Relaxed structures: KNa2YI6

One point defect at a time was put into KNa2YI6: Na vacancy (site 2 of 2); I vacancy (site 1 of 2). The perfect cell has 30 atoms. Its lattice was held, and the atoms relaxed.

KNa2YI6 (R3), relaxed in r2SCAN (VASP):
{"group": "R3", "cell": {"a": 8.063, "c": 22.235}, "sites": [["I", "9b", 0.019, 0.345, 0.1078], ["I", "9b", 0.0552, 0.701, 0.2668], ["K", "3a", 0, 0, 0.003], ["Na", "3a", 0, 0, 0.1906], ["Na", "3a", 0, 0, 0.7023], ["Y", "3a", 0, 0, 0.5152]]}

KNa2YI6 (R3), relaxed in PBEsol (GPAW):
{"group": "R3", "cell": {"a": 8.007, "c": 21.829}, "sites": [["I", "9b", 0.0237, 0.3455, 0.107], ["I", "9b", 0.0599, 0.7059, 0.268], ["K", "3a", 0, 0, 0.0001], ["Na", "3a", 0, 0, 0.1899], ["Na", "3a", 0, 0, 0.7043], ["Y", "3a", 0, 0, 0.5156]]}

A neutral Na vacancy (site 2 of 2) in KNa2YI6 (R3), 30-atom cell, spin-polarized, relaxed in r2SCAN (VASP):
29
Lattice="-4.0317 6.9832 0 4.0317 6.9832 0 0 0 -22.2354" pbc="T T T"
I 1.43 2.736 -20.777
I -2.377 4.377 -20.777
I 0.948 6.853 -20.777
Na 0 9.311 -19.03
Y 0 4.655 -18.854
I -1.292 2.479 -17.216
I 2.53 4.625 -17.216
I -1.239 6.862 -17.216
K 0 9.311 -14.904
I 0.938 2.215 -13.339
I -2.583 5.064 -13.339
I 1.645 6.688 -13.339
Na 0 4.655 -11.6
Y 0 0 -11.511
I -1.263 2.224 -9.813
I 2.737 4.777 -9.813
I -1.474 6.965 -9.813
Na 0 9.311 -8.193
K 0 4.655 -7.504
I 1.393 7.361 -5.927
I -2.385 9.08 -5.927
I 0.992 11.492 -5.927
Na 0 0 -4.225
Y 0 9.311 -4.039
I -1.333 7.12 -2.394
I 2.564 9.252 -2.394
I -1.231 11.561 -2.394
Na 0 4.655 -0.793
K 0 0 -0.021

A neutral Na vacancy (site 2 of 2) in KNa2YI6 (R3), 30-atom cell, spin-polarized, relaxed in PBEsol (GPAW):
29
Lattice="-4.0036 6.9345 0 4.0036 6.9345 0 0 0 -21.8295" pbc="T T T"
K 0 0 -21.712
I 1.463 2.767 -20.378
I -2.339 4.284 -20.378
I 0.876 6.818 -20.378
Na 0 9.246 -18.583
Y 0 4.623 -18.47
I -1.285 2.495 -16.823
I 2.485 4.574 -16.823
I -1.2 6.8 -16.823
K 0 9.246 -14.501
I 0.799 2.209 -13.239
I -2.49 5.138 -13.239
I 1.691 6.522 -13.239
Y 0 0 -11.388
Na 0 4.623 -11.434
I -1.24 2.192 -9.69
I 2.725 4.764 -9.69
I -1.485 6.912 -9.69
Na 0 9.246 -8.084
K 0 4.623 -7.37
I 1.385 7.328 -5.836
I -2.354 9.006 -5.836
I 0.969 11.405 -5.836
Na 0 0 -4.136
Y 0 9.246 -3.956
I -1.347 7.11 -2.314
I 2.523 9.147 -2.314
I -1.176 11.48 -2.314
Na 0 4.623 -0.788

A neutral I vacancy (site 1 of 2) in KNa2YI6 (R3), 30-atom cell, spin-polarized, relaxed in r2SCAN (VASP):
29
Lattice="-4.0317 6.9832 0 4.0317 6.9832 0 0 0 -22.2354" pbc="T T T"
I 1.365 2.697 -20.827
I -2.419 4.434 -20.817
I 0.977 6.828 -20.815
Na -0.033 9.306 -19.094
Y -0.026 4.646 -18.892
I -1.358 2.423 -17.319
I 2.529 4.579 -17.262
I -1.267 6.89 -17.281
Na 3.981 6.955 -15.588
K 0.055 9.255 -14.867
I 0.945 2.274 -13.541
I -2.602 5.05 -13.39
I 1.693 6.727 -13.219
Na -0.023 4.638 -11.641
Y -3.853 7.103 -11.484
I -1.419 6.804 -9.75
I -1.021 2.268 -9.745
Na 0.108 9.269 -8.504
I -2.379 9.006 -6.189
I 0.826 11.528 -6.246
I 1.457 7.42 -6.137
K -0.078 4.652 -4.937
Na -4.008 7.002 -4.424
Y -0.03 9.335 -4.322
I -1.299 7.077 -2.572
I 2.559 9.344 -2.571
I -1.341 11.559 -2.592
Na -0.034 4.655 -0.719
K 4.003 6.985 -0.189

A neutral I vacancy (site 1 of 2) in KNa2YI6 (R3), 30-atom cell, spin-polarized, relaxed in PBEsol (GPAW):
29
Lattice="-4.0036 6.9345 0 4.0036 6.9345 0 0 0 -21.8295" pbc="T T T"
I 1.346 2.688 -20.448
I -2.406 4.407 -20.433
I 0.964 6.776 -20.433
Na -0.049 9.239 -18.752
Y -0.033 4.617 -18.55
I -1.379 2.432 -16.983
I 2.469 4.485 -16.887
I -1.21 6.848 -16.92
Na 3.94 6.892 -15.418
K 0.097 9.195 -14.539
I 0.891 2.329 -13.397
I -2.545 5.111 -13.189
I 1.737 6.671 -12.899
Na -0.056 4.617 -11.391
Y -3.73 7.203 -11.345
I -0.963 2.247 -9.521
I -1.48 6.685 -9.499
Na 0.086 9.15 -8.316
I 0.813 11.419 -6.175
I -2.358 8.933 -6.1
I 1.443 7.346 -6.044
K -0.09 4.599 -4.854
Na -3.984 6.923 -4.347
Y -0.028 9.259 -4.238
I -1.29 7.025 -2.529
I 2.536 9.257 -2.528
I -1.326 11.465 -2.547
Na -0.044 4.625 -0.721
K 3.972 6.935 -0.179
